Relaxed structures: Fm-3m KCl(100) on I4/mmm Ca4P2O(001)

1 cell of KCl(100) on 1 of Ca4P2O(001), with [01-1] along [010]; the film is strained by +1.6% and +1.6% in the plane and −0.1% along its normal. The learned potential PET-MAD placed the film on the substrate, for up to three pairs of terminations. DFT then relaxed up to 6 Å on each side of the interface, with the rest of the substrate held and the rest of the film rigid, and the same atoms of each slab alone.

The interface (12 Ca, 6 Cl, 6 K, 3 O and 6 P atoms), relaxed in r2SCAN+rVV10:
33
Lattice="4.4829 0 0 0 4.4829 0 0 0 51.84" pbc="T T F"
Ca 0.003 0.005 6.706
P 2.236 2.239 7.155
Ca 4.48 2.241 9.219
Ca 2.239 4.482 9.216
O 4.482 4.481 9.175
P 2.241 2.241 11.276
Ca 0 0 11.835
Ca 2.241 2.241 14.139
P 0 0 14.698
Ca 2.241 0 16.739
Ca 0 2.241 16.739
O 2.241 2.241 16.739
P 0 0 18.78
Ca 2.241 2.241 19.339
Ca 0 0 21.643
P 2.241 2.241 22.202
Ca 2.241 0 24.254
O 4.482 0 24.286
Ca 4.482 2.241 24.254
P 2.24 2.241 26.302
Ca 4.481 0 26.78
K 2.236 2.241 29.542
Cl 4.477 4.482 29.58
K 4.461 0 32.694
Cl 2.22 2.242 32.68
Cl 4.458 0.001 35.792
K 2.216 2.242 35.792
K 4.458 0.001 38.907
Cl 2.216 2.242 38.907
K 2.227 2.25 42.026
Cl 4.452 4.482 42.024
K 4.458 0 45.118
Cl 2.215 2.239 45.136

The strained slab of Fm-3m KCl(100) alone (6 Cl and 6 K atoms), relaxed in r2SCAN+rVV10:
12
Lattice="4.4829 0 0 0 4.4829 0 0 0 28.8" pbc="T T F"
Cl 4.435 0.002 6.617
K 2.199 2.242 6.641
Cl 2.202 2.239 9.719
K 4.447 4.479 9.718
Cl 4.451 0.001 12.839
K 2.21 2.242 12.839
K 4.451 0.001 15.954
Cl 2.21 2.242 15.954
K 2.221 2.25 19.073
Cl 4.446 4.482 19.071
K 4.452 0 22.165
Cl 2.209 2.239 22.183
